Relaxed structures: Pnma TaVO5(100) on P63/mmc MoSe2(0001)

1 cell of TaVO5(100) on 4 of MoSe2(0001), with [010] along [1-100]; the film is strained by +3.5% and −4.8% in the plane and +0.8% along its normal. The learned potential PET-MAD placed the film on the substrate, for up to three pairs of terminations. DFT then relaxed up to 6 Å on each side of the interface, with the rest of the substrate held and the rest of the film rigid, and the same atoms of each slab alone.

The interface (16 Mo, 40 O, 32 Se, 8 Ta and 8 V atoms), relaxed in r2SCAN+rVV10:
104
Lattice="0 5.733 0 -6.6199 0 0 0 0 64" pbc="T T F"
Se -4.96 0.955 7.106
Se -1.65 0.955 7.106
Se -6.615 3.822 7.106
Se -3.305 3.822 7.106
Mo -6.617 1.91 8.76
Mo -3.307 1.91 8.76
Mo -4.962 4.777 8.76
Mo -1.652 4.777 8.76
Se -4.962 0.954 10.409
Se -1.653 0.954 10.409
Se -6.617 3.821 10.409
Se -3.307 3.821 10.409
Se -3.31 1.911 13.694
Se 0 1.911 13.694
Se -4.965 4.777 13.694
Se -1.655 4.777 13.694
Mo -4.965 0.956 15.354
Mo -1.655 0.956 15.354
Mo -3.31 3.822 15.354
Mo 0 3.822 15.354
Se -3.31 1.911 17.013
Se 0 1.911 17.013
Se -4.965 4.777 17.013
Se -1.655 4.777 17.013
Se -4.965 0.956 20.257
Se -1.655 0.956 20.257
Se -3.31 3.822 20.257
Se 0 3.822 20.257
Mo -3.31 1.911 21.916
Mo 0 1.911 21.916
Mo -4.965 4.777 21.916
Mo -1.655 4.777 21.916
Se -4.965 0.956 23.576
Se -1.655 0.956 23.576
Se -3.31 3.822 23.576
Se 0 3.822 23.576
Se -3.325 1.91 26.798
Se -0.015 1.917 26.8
Se -4.981 4.787 26.795
Se -1.67 4.787 26.794
Mo -3.325 3.825 28.442
Mo -0.016 3.832 28.449
Mo -4.98 0.962 28.457
Mo -1.67 0.961 28.458
Se -3.325 1.919 30.114
Se -0.015 1.93 30.106
Se -4.972 4.777 30.1
Se -1.681 4.775 30.103
O -0.059 0.036 32.518
O -4.966 4.161 33.908
V -5.873 5.693 33.874
O -4.9 1.436 34.034
Ta -4.12 2.87 35.074
O -0.421 5.679 35.179
O -2.92 4.355 35.531
O -2.773 1.54 35.583
Ta -1.944 0.015 36.358
O -5.17 2.898 36.575
O -0.928 4.16 37.323
O -0.73 1.373 37.405
V -6.602 2.838 37.644
O -2.89 0.05 38.095
O -6.072 2.927 39.256
V -3.089 0.066 39.824
O -3.884 1.503 40.224
O -3.928 4.377 40.23
O -1.656 0.092 40.724
Ta -5.15 2.927 40.974
O -6.173 1.487 41.682
O -6.18 4.354 41.689
Ta -0.583 0.059 42.399
O -4.076 2.89 42.648
O -1.811 4.343 43.144
O -1.846 1.481 43.151
V -2.644 2.919 43.549
O -6.279 0.056 44.113
O -2.962 2.919 45.249
V -5.951 0.043 45.811
O -5.105 1.459 46.216
O -5.16 4.333 46.201
O -0.76 0.028 46.718
Ta -3.889 2.919 46.962
O -2.858 1.489 47.671
O -2.871 4.36 47.673
Ta -1.838 0.054 48.39
O -4.967 2.949 48.633
O -0.617 1.506 49.14
O -0.575 4.367 49.139
V -6.397 2.929 49.538
O -2.767 0.058 50.102
O -6.203 2.919 51.262
V -3.298 0.041 51.713
O -4.148 1.43 52.016
O -4.115 4.359 51.993
O -1.861 0.051 52.756
Ta -5.261 2.917 53.02
O -6.177 1.461 53.807
O -6.151 4.395 53.802
O -3.775 2.908 54.242
Ta -0.833 0.048 54.27
O -1.636 1.397 55.384
O -1.627 4.417 55.37
V -2.573 2.91 55.525
O -3.301 2.918 56.92

The strained slab of Pnma TaVO5(100) alone (40 O, 8 Ta and 8 V atoms), relaxed in r2SCAN+rVV10:
56
Lattice="0 5.733 0 -6.6199 0 0 0 0 38.4" pbc="T T F"
O -6.61 0.041 6.953
V -5.889 5.697 8.347
O -4.992 4.162 8.441
O -4.919 1.433 8.575
Ta -4.144 2.874 9.598
O -0.494 5.687 9.616
O -2.792 1.553 10.114
O -2.949 4.361 10.062
Ta -1.954 0.021 10.854
O -5.178 2.903 11.112
O -0.933 4.167 11.82
O -0.73 1.369 11.904
V -6.618 2.84 12.155
O -2.891 0.054 12.62
O -6.09 2.93 13.769
V -3.107 0.069 14.337
O -3.902 1.506 14.737
O -3.946 4.38 14.743
O -1.674 0.095 15.237
Ta -5.168 2.93 15.487
O -6.191 1.49 16.195
O -6.198 4.357 16.202
Ta -0.601 0.062 16.913
O -4.094 2.893 17.161
O -1.864 1.484 17.665
O -1.829 4.346 17.657
V -2.663 2.922 18.062
O -6.297 0.059 18.627
O -2.98 2.922 19.762
V -5.969 0.046 20.324
O -5.123 1.462 20.729
O -5.178 4.336 20.715
O -0.778 0.031 21.231
Ta -3.908 2.922 21.476
O -2.877 1.492 22.184
O -2.89 4.363 22.187
Ta -1.856 0.057 22.903
O -4.985 2.952 23.146
O -0.635 1.51 23.653
O -0.594 4.37 23.652
V -6.415 2.932 24.051
O -2.785 0.061 24.616
O -6.221 2.922 25.776
V -3.316 0.044 26.226
O -4.166 1.433 26.53
O -4.133 4.362 26.507
O -1.879 0.054 27.27
Ta -5.279 2.92 27.533
O -6.195 1.464 28.32
O -6.169 4.398 28.315
Ta -0.851 0.051 28.783
O -3.793 2.911 28.755
O -1.654 1.4 29.897
O -1.645 4.42 29.884
V -2.591 2.913 30.038
O -3.319 2.921 31.433
